Relaxed structures: amorphous W57P25Si18

A learned potential made each cell by melting and quenching, and DFT then relaxed it at 0 K.

A cell of the glass, with its volume free (P24Si18W56), relaxed in r2SCAN:
98
Lattice="11.3682 0 0 0 11.3682 0 0 0 11.3682" pbc="T T T"
Si 5.016 4.364 0.03
W 0.497 5.282 0.262
Si 2.864 3.184 0.509
Si 10.819 2.244 0.686
Si 7.051 7.015 0.84
Si 10.998 8.257 0.75
P 5.129 0.347 0.941
W 6.002 9.401 0.958
W 10.428 10.843 0.995
W 7.864 0.267 1.143
P 9.661 4.833 1.152
W 3.263 5.668 1.168
W 8.667 8.865 1.512
W 1.667 1.193 1.553
W 6.316 2.723 1.587
W 3.38 10.141 1.894
P 4.363 7.741 2.062
W 1.619 7.758 2.123
P 1.38 5.167 2.655
W 3.978 3.234 2.799
W 10.307 6.565 2.833
W 10.439 1.46 3.029
P 8.079 1.815 2.986
W 8.529 4.225 3.144
P 7.69 6.63 3.067
W 5.704 0.409 3.184
P 1.006 2.984 3.166
Si 6.03 4.724 3.18
P 9.997 10.404 3.284
Si 6.775 9.574 3.416
Si 3.173 0.85 3.54
W 1.126 10.585 3.582
W 3.729 6.022 3.747
P 0.093 8.419 4.035
Si 2.816 8.461 4.047
W 8.833 8.523 4.296
W 6.521 2.666 4.66
W 8.229 0.142 4.753
P 10.503 4.924 4.797
W 1.209 6.361 4.761
W 6.175 7.501 4.888
W 4.089 10.266 4.926
P 3.184 2.905 5.046
Si 11.34 0.759 5.399
W 9.268 2.707 5.363
W 8.229 5.756 5.388
P 5.651 0.593 5.607
W 0.83 3.406 5.615
W 5.31 4.923 5.587
W 2.45 0.743 6.145
W 1.17 9.243 6.143
P 10.023 9.342 6.128
W 3.654 7.546 6.198
W 10.334 6.929 6.348
W 2.858 4.868 6.589
P 5.559 9.149 6.571
W 4.706 2.473 6.898
W 7.355 3.801 7.041
W 7.456 0.911 7.155
Si 6.634 6.479 7.202
Si 1.39 6.872 7.212
W 7.936 8.673 7.154
Si 3.43 9.927 7.326
W 9.941 11.255 7.448
W 9.898 4.567 7.499
W 0.211 1.98 7.713
P 2.569 2.816 7.919
P 9.232 2.306 8.095
Si 0.867 4.506 8.322
P 4.115 6.448 8.287
Si 4.175 0.504 8.42
P 0.384 9.112 8.486
P 9.212 7.22 8.567
W 1.586 11.092 8.632
P 6.321 2.5 8.77
W 5.763 4.905 8.99
W 5.531 9.76 9.023
Si 8.003 10.57 9.02
W 2.749 8.26 9.06
P 8.205 5.259 9.156
W 0.142 6.708 9.316
W 4.161 2.69 9.72
W 2.789 5.121 9.853
W 9.949 9.374 9.979
W 9.575 0.998 10.136
W 1.261 2.567 10.082
W 10.077 3.948 10.217
W 6.333 0.665 10.281
Si 7.486 8.585 10.396
P 0.553 0.405 10.713
W 5.011 6.969 10.723
W 3.244 0.513 10.784
P 3.973 9.322 10.859
W 9.316 6.796 11.036
P 7.923 2.338 11.096
Si 1.942 7.231 11.081
W 7.49 4.716 11.359
W 1.533 9.74 11.356

A cell of the glass, with its volume free (P26Si18W58), relaxed in r2SCAN:
102
Lattice="11.5675 0 0 0 11.5675 0 0 0 11.5675" pbc="T T T"
Si 9.838 7.342 0.027
W 6.963 3.319 0.072
W 8.413 9.768 0.297
W 0.089 3.026 0.406
W 10.098 0.237 0.745
Si 2.535 2.08 0.799
W 7.426 7.051 1.033
W 3.095 9.307 1.006
W 11.397 8.95 1.085
W 1.194 11.553 1.213
W 0.095 5.946 1.311
Si 5.107 4.298 1.455
P 1.831 4.402 1.597
P 5.027 7.841 1.581
P 5.582 10.976 1.695
P 9.225 8.431 2.118
W 6.137 1.767 2.186
W 9.113 2.368 2.183
Si 8.015 0.011 2.315
Si 1.79 7.47 2.305
P 11.378 1.575 2.409
W 7.493 4.524 2.445
P 9.83 5.006 2.443
W 3.618 0.38 2.568
W 6.919 9.074 2.708
W 3.435 3.114 2.927
Si 10.858 10.626 3.005
W 5.63 6.224 3.319
W 1.696 9.857 3.264
W 0.138 3.736 3.502
W 11.104 7.92 3.639
W 8.513 6.85 3.743
W 4.296 8.991 3.718
P 5.599 3.751 3.799
P 3.365 6.672 3.791
W 1.351 1.123 4.115
W 6.105 11.115 4.347
W 8.851 10.041 4.368
W 10.109 1.157 4.582
Si 4.524 1.587 4.636
W 7.372 2.371 4.589
Si 9.521 3.706 4.662
P 0.177 5.875 4.781
P 2.152 3.307 4.961
W 1.843 7.5 5.323
W 3.12 10.899 5.26
W 6.73 7.816 5.423
W 0.092 10 5.389
P 9.578 8.203 5.608
P 8.043 0.268 5.693
P 5.402 5.916 5.741
W 7.568 4.777 5.847
Si 5.042 9.453 6.168
W 0.061 2.912 6.33
Si 0.883 0.528 6.413
Si 5.188 0.361 6.545
W 2.992 1.922 6.75
P 2.738 5.805 6.838
P 1.937 9.381 6.768
P 9.708 4.636 6.979
W 8.967 2.125 7.07
Si 6.54 2.669 7.071
W 9.646 10.678 7.164
W 0.303 5.826 7.291
W 4.685 4.259 7.405
P 7.577 6.977 7.55
W 9.895 8.063 7.907
W 3.624 10.563 8.029
Si 11.04 1.177 8.076
P 1.134 3.796 8.264
W 2.682 7.746 8.304
W 0.556 10.537 8.418
P 4.64 6.372 8.471
W 5.698 8.521 8.579
W 4.983 1.52 8.675
W 7.814 4.563 8.743
Si 7.984 9.819 8.79
P 2.39 0.805 8.888
P 0.405 7.497 9.08
Si 7.508 2.092 9.2
W 10.397 3.277 9.208
Si 9.902 5.874 9.211
P 5.702 10.827 9.402
W 9.313 0.313 9.648
W 7.985 7.527 9.878
W 2.617 3.013 9.981
W 4.884 4.324 10.01
Si 3.598 9.263 10.126
W 10.321 9.445 10.124
W 0.537 5.147 10.247
W 0.541 0.93 10.404
P 6.799 5.574 10.785
W 4.589 6.989 10.8
W 3.588 0.165 10.95
P 1.109 10.01 10.869
P 4.986 2.085 11.026
W 7.054 0.458 11.102
W 1.851 7.475 11.074
Si 9.236 2.32 11.196
P 2.884 5.188 11.204
W 5.843 9.46 11.392
W 9.35 4.86 11.505

A cell of the glass, with its volume free (P24Si18W56), relaxed in r2SCAN:
98
Lattice="11.426 0 0 0 11.426 0 0 0 11.426" pbc="T T T"
W 5.937 1.742 0.098
W 10.614 2.564 0.129
W 7.439 6.491 0.318
Si 2.108 9.913 0.266
W 9.916 5.516 0.375
P 10.917 7.808 0.378
W 4.57 10.34 0.403
Si 7.947 8.964 0.467
Si 3.725 3.203 0.591
Si 0.772 4.424 0.685
W 0.239 11.396 0.73
P 5.148 6.956 0.816
W 8.86 0.704 1.001
W 8.155 3.505 0.966
W 5.741 4.444 1.298
W 3.144 5.76 1.4
W 1.568 2.178 1.575
Si 6.655 11.075 1.595
P 2.302 8.046 1.711
W 0.482 6.438 2.138
P 9.941 10.285 2.096
W 4.094 0.895 2.25
W 6.169 8.658 2.249
W 9.362 7.989 2.324
Si 8.519 5.557 2.636
W 10.777 3.832 2.682
P 1.773 0.134 2.914
P 8.933 2.287 2.857
W 6.583 1.8 3.009
W 0.638 9.398 2.977
W 3.54 9.71 3.042
Si 1.779 4.486 3.058
P 4.335 7.326 3.134
W 10.809 0.952 3.32
W 4.058 3.649 3.375
P 6.187 4.769 3.668
Si 5.626 10.767 3.805
W 8.182 10.775 3.785
P 11.084 7.414 4.172
Si 7.617 8.359 4.198
W 1.717 2.135 4.399
P 4.609 1.594 4.559
W 0.147 5.121 4.807
P 1.912 9.537 4.988
P 10.851 2.83 5.126
W 9.034 6.48 5.105
W 8.644 1.75 5.209
W 5.025 8.518 5.178
P 10.194 11.28 5.275
W 6.356 3.13 5.439
Si 2.532 4.497 5.361
W 4.798 5.575 5.468
P 8.501 4.163 5.595
W 10.08 9.006 5.645
W 3.468 11.277 5.599
W 6.327 0.153 6.065
P 6.791 6.686 6.148
P 1.403 0.76 6.321
P 3.239 7.214 6.274
W 3.942 2.693 6.6
W 7.527 8.937 6.616
W 0.99 3.22 6.975
Si 0.84 9.081 7.075
Si 4.766 9.888 7.218
P 9.027 0.833 7.446
Si 8.597 5.565 7.519
W 6.026 4.809 7.742
P 6.235 2.308 7.8
W 10.664 7.009 7.764
W 8.505 3.113 7.9
W 3.229 4.955 7.901
W 11.2 11.317 7.863
W 4.937 7.499 8.067
Si 9.792 9.277 8.107
P 7.417 10.89 8.105
P 0.854 5.297 8.184
W 2.383 1.376 8.448
W 2.1 7.407 8.353
W 5.051 0.454 8.829
W 2.931 10.076 8.976
Si 11.078 2.188 9.098
W 10.289 4.613 9.293
W 7.759 8.552 9.332
W 4.574 2.983 9.523
P 6.62 6.454 9.456
Si 5.333 9.342 9.709
P 9.674 7.102 9.942
W 0.322 9.03 9.922
P 1.037 11.415 9.905
W 1.823 3.49 10.038
W 7.104 4.139 10.095
W 4.295 5.502 10.245
Si 9.832 10.759 10.234
Si 8.329 1.96 10.261
W 1.252 6.246 10.516
W 7.216 10.965 10.48
W 3.321 7.994 10.722
W 3.083 0.922 11.041

A cell of the glass, with its volume free (P26Si18W58), relaxed in r2SCAN:
102
Lattice="11.5605 0 0 0 11.5605 0 0 0 11.5605" pbc="T T T"
W 9.754 10.951 0.247
W 5.601 5.519 0.368
W 8.172 1.746 0.534
Si 7.831 6.801 0.607
Si 0.019 7.456 0.59
Si 10.612 1.825 0.67
W 1.164 0.318 0.751
Si 5.756 1.191 0.76
W 2.009 9.252 0.755
Si 10.522 4.435 1.294
W 3.615 7.015 1.415
Si 4.45 9.425 1.676
W 6.984 10.658 1.681
W 1.163 5.433 1.781
W 6.347 3.453 1.916
W 3.355 3.971 1.862
Si 11.377 10.052 1.876
P 2.639 1.579 2.099
W 9.437 8.436 2.085
W 6.426 8.014 2.348
W 0.499 2.687 2.444
W 8.243 5.483 2.741
W 1.054 7.957 2.837
W 9.225 0.033 2.859
W 9.181 2.888 2.873
P 10.534 6.375 2.938
Si 7.144 1.332 3.018
W 2.495 10.513 3.069
W 5.387 5.806 3.176
W 4.676 1.513 3.284
Si 0.607 0.35 3.41
Si 1.787 4.057 3.945
W 2.953 6.258 4.05
W 5.074 10.209 3.954
Si 4.211 3.86 4.194
W 7.883 9.325 4.307
W 10.889 9.82 4.255
P 11.085 3.552 4.422
P 2.93 8.652 4.522
W 6.751 3.727 4.552
Si 7.197 6.258 4.892
W 0.348 5.849 4.957
W 9.444 7.257 4.965
W 5.171 7.813 4.999
P 6.018 0.732 5.115
W 10.982 1.308 5.287
P 9.116 11.123 5.338
Si 3.261 11.553 5.292
W 8.197 1.76 5.47
W 9.278 4.497 5.491
P 0.164 8.075 5.747
P 6.394 10.062 6.046
P 1.652 2.116 6.141
W 4.261 2.242 6.066
W 1.317 10.146 6.051
W 2.628 4.49 6.342
W 5.141 5.242 6.31
W 2.584 7.359 6.617
W 9.866 9.371 6.791
P 6.44 3.089 6.995
W 0.098 3.893 6.968
W 7.096 7.899 6.978
W 4.182 9.8 7.006
P 8.502 6.026 7.196
P 9.425 2.794 7.301
W 6.335 0.51 7.492
P 0.055 11.526 7.506
P 4.81 7.331 7.604
W 9.235 0.438 7.717
W 10.913 6.475 7.657
P 3.857 0.555 7.777
P 2.107 9.219 8.104
P 7.842 10.052 8.188
W 2.347 2.303 8.389
Si 1.671 5.657 8.462
Si 3.939 4.265 8.607
W 6.564 5.203 8.717
P 10.563 8.554 8.84
W 9.489 4.648 8.909
W 7.652 2.475 9.115
P 11.538 3.217 9.32
P 7.372 7.437 9.432
Si 4.988 10.276 9.356
W 0.074 0.866 9.808
W 4.867 1.561 9.819
P 4.915 6.571 9.905
W 1.058 7.943 9.861
P 9.318 1.06 10.058
W 7.199 11.169 10.243
P 2.485 1.158 10.498
W 9.636 7.28 10.554
P 0.299 10.179 10.641
W 11.499 5.343 10.674
Si 3.418 8.163 10.652
W 2.814 5.608 10.834
Si 6.293 3.393 10.85
P 3.949 3.537 11.159
W 5.833 8.537 11.179
W 1.316 3.151 11.409
W 8.474 4.478 11.489
P 8.183 9.221 11.453
W 4.158 11.176 11.504

A cell of the glass, with its volume free (P24Si18W56), relaxed in r2SCAN:
98
Lattice="11.4015 0 0 0 11.4015 0 0 0 11.4015" pbc="T T T"
P 7.114 5.318 0.162
P 7.159 1.357 0.336
W 5.555 3.397 0.311
W 8.476 3.4 0.438
W 1.499 5.665 0.641
P 9.27 7.347 0.594
W 5.273 6.258 1.44
Si 2.676 10.666 1.493
W 0.109 7.784 1.633
W 4.924 0.743 1.668
Si 0.697 3.547 1.705
W 10.235 5.222 1.782
W 3.254 3.655 1.946
Si 7.434 7.389 1.892
W 11.361 10.623 1.908
W 10.126 1.688 1.973
W 5.595 9.531 1.958
W 8.108 11.039 2.073
Si 2.903 6.918 2.386
W 1.844 1.44 2.559
W 7.068 2.172 2.626
P 5.572 4.129 2.68
P 9.676 9.168 2.789
P 1.664 9.167 3.056
Si 8.825 3.803 3.195
P 5.1 7.642 3.449
W 1.201 5.579 3.609
P 10.561 6.803 3.601
W 7.615 8.802 3.878
W 3.458 10.87 3.943
Si 11.284 0.489 4.003
W 4.481 2.165 4.049
W 11.236 3.123 3.962
Si 8.149 6.163 3.962
W 6.188 11.16 4.12
Si 2.29 3.439 4.367
W 4.18 5.282 4.371
W 8.87 1.575 4.659
W 2.977 7.923 4.683
W 6.754 4.17 4.796
P 8.553 10.635 5.258
W 2 1.1 5.394
P 6.58 1.849 5.361
Si 0.619 9.109 5.359
W 5.905 6.974 5.597
P 4.639 9.554 5.566
P 11.205 4.704 5.78
W 10.808 7.004 5.974
P 8.394 7.697 5.981
Si 11.037 2.205 6.136
W 2.151 5.367 6.315
W 10.785 11.126 6.328
W 3.561 3.103 6.522
W 6.755 9.538 6.476
W 4.888 0.624 6.682
W 2.52 10.084 6.742
Si 3.636 7.269 6.926
P 7.517 4.808 6.952
Si 8.969 1.495 7.12
W 5.033 5.183 7.384
Si 1.259 7.266 7.696
P 5.546 2.678 7.841
W 11.014 9.008 7.827
W 7.304 6.91 8.046
Si 6.964 0.111 8.1
P 1.818 3.402 8.147
W 11.376 4.914 8.219
P 9.751 6.918 8.196
Si 0.807 11.128 8.4
Si 9.236 3.72 8.477
P 4.247 10.647 8.518
W 11.136 1.908 8.566
Si 9.528 10.891 8.604
W 4.853 8.366 8.721
W 2.781 1.112 8.776
P 7.21 9.254 8.837
W 2.819 6.114 9.223
W 6.928 4.024 9.274
W 3.946 3.566 9.43
W 2.053 9.214 9.36
W 8.422 1.496 9.578
W 5.526 1.289 9.891
W 9.28 8.692 9.884
W 5.408 6.174 10.052
W 9.02 5.752 10.195
W 0.367 7.256 10.156
W 1.324 3.031 10.635
P 11.107 4.842 10.766
P 10.405 2.049 10.949
W 3.99 10.42 10.884
W 1.176 0.274 10.981
W 6.88 10.435 10.997
P 0.056 9.455 11.099
P 5.606 8.358 11.188
W 9.59 11.082 11.238
P 3.654 5.011 11.322
Si 3.342 1.685 11.372
W 3.219 7.732 11.368

A cell of the glass, with its volume free (P26Si18W58), relaxed in r2SCAN:
102
Lattice="11.5547 0 0 0 11.5547 0 0 0 11.5547" pbc="T T T"
Si 7.437 4.225 0.023
W 6 6.653 0.126
Si 1.993 1.51 0.241
P 10.84 8.902 0.329
W 7.753 11.521 0.427
P 4.25 8.642 0.591
P 3.705 4.054 0.714
Si 10.113 4.56 0.801
W 1.839 8.69 0.774
W 1.431 4.542 0.983
Si 10.157 0.353 1.197
W 8.55 8.661 1.318
W 10.964 6.779 1.42
W 8.792 2.536 1.794
W 5.767 3.565 1.811
W 4.652 0.738 1.915
Si 6.418 10.056 1.927
W 0.375 2.229 2.005
W 7.974 5.661 2.118
P 1.731 6.664 2.353
W 1.818 0.06 2.462
P 6.876 1.29 2.481
P 5.836 6.822 2.502
W 11.195 9.912 2.47
W 4.056 9.807 2.619
W 2.964 2.719 2.672
W 3.718 5.326 2.867
W 8.541 10.972 3.088
P 1.772 9.161 3.192
P 10.001 6.004 3.414
P 10.382 3.172 3.504
P 7.573 3.686 3.63
W 0.688 4.743 3.581
P 9.435 8.611 3.585
W 7.05 8.427 3.784
W 10.632 0.74 3.904
W 0.04 7.654 4.216
Si 3.57 0.642 4.349
W 5.22 2.614 4.303
W 6.091 11.409 4.279
W 5.919 5.385 4.368
W 1.231 2.075 4.675
P 5.065 9.319 4.806
W 1.397 10.878 5.047
W 2.968 4.132 5.207
P 3.807 6.362 5.155
W 2.879 8.494 5.183
Si 8.522 0.522 5.424
W 10.379 10.042 5.41
Si 10.707 5.534 5.513
W 10.033 2.952 5.796
W 7.404 3.309 5.97
P 8.064 8.546 6.077
W 1.516 6.153 6.244
P 0.854 8.667 6.447
W 5.444 7.635 6.472
P 0.917 3.564 6.598
W 4.119 10.63 6.615
W 6.243 0.973 6.709
W 2.977 1.627 6.695
Si 4.864 3.363 6.674
W 11.261 0.682 6.847
P 6.482 5.477 6.842
W 10.194 7.634 6.838
W 8.909 5.168 7.164
W 8.812 10.524 7.532
P 1.876 11.181 7.474
Si 8.889 1.646 7.604
Si 11.326 5.639 7.919
W 2.889 8.189 7.889
Si 6.334 10.133 7.941
W 4.174 5.528 7.954
W 10.893 3.188 8.419
W 7.967 7.905 8.435
W 0.029 9.897 8.406
P 6.575 2.722 8.594
Si 3.315 3.125 8.745
Si 1.89 6.162 8.8
W 4.664 0.999 8.964
Si 3.923 10.052 9.048
W 5.414 7.907 9.143
W 1.474 1.19 9.294
W 6.921 5.303 9.264
P 10.423 7.684 9.262
W 7.409 0.622 9.434
P 9.242 4.662 9.401
W 10.195 0.601 9.51
Si 1.373 3.608 9.943
P 1.877 9.266 9.967
W 9.33 9.718 10.243
P 4.129 6.067 10.269
W 5.151 3.832 10.4
W 11.473 5.52 10.356
Si 5.797 10.461 10.477
P 7.258 8.464 10.742
P 8.658 2.125 10.93
W 8.77 6.513 10.98
W 11.097 2.508 11.204
P 1.978 6.533 11.233
Si 5.486 1.388 11.268
W 0.449 10.987 11.287
W 3.406 11.055 11.275
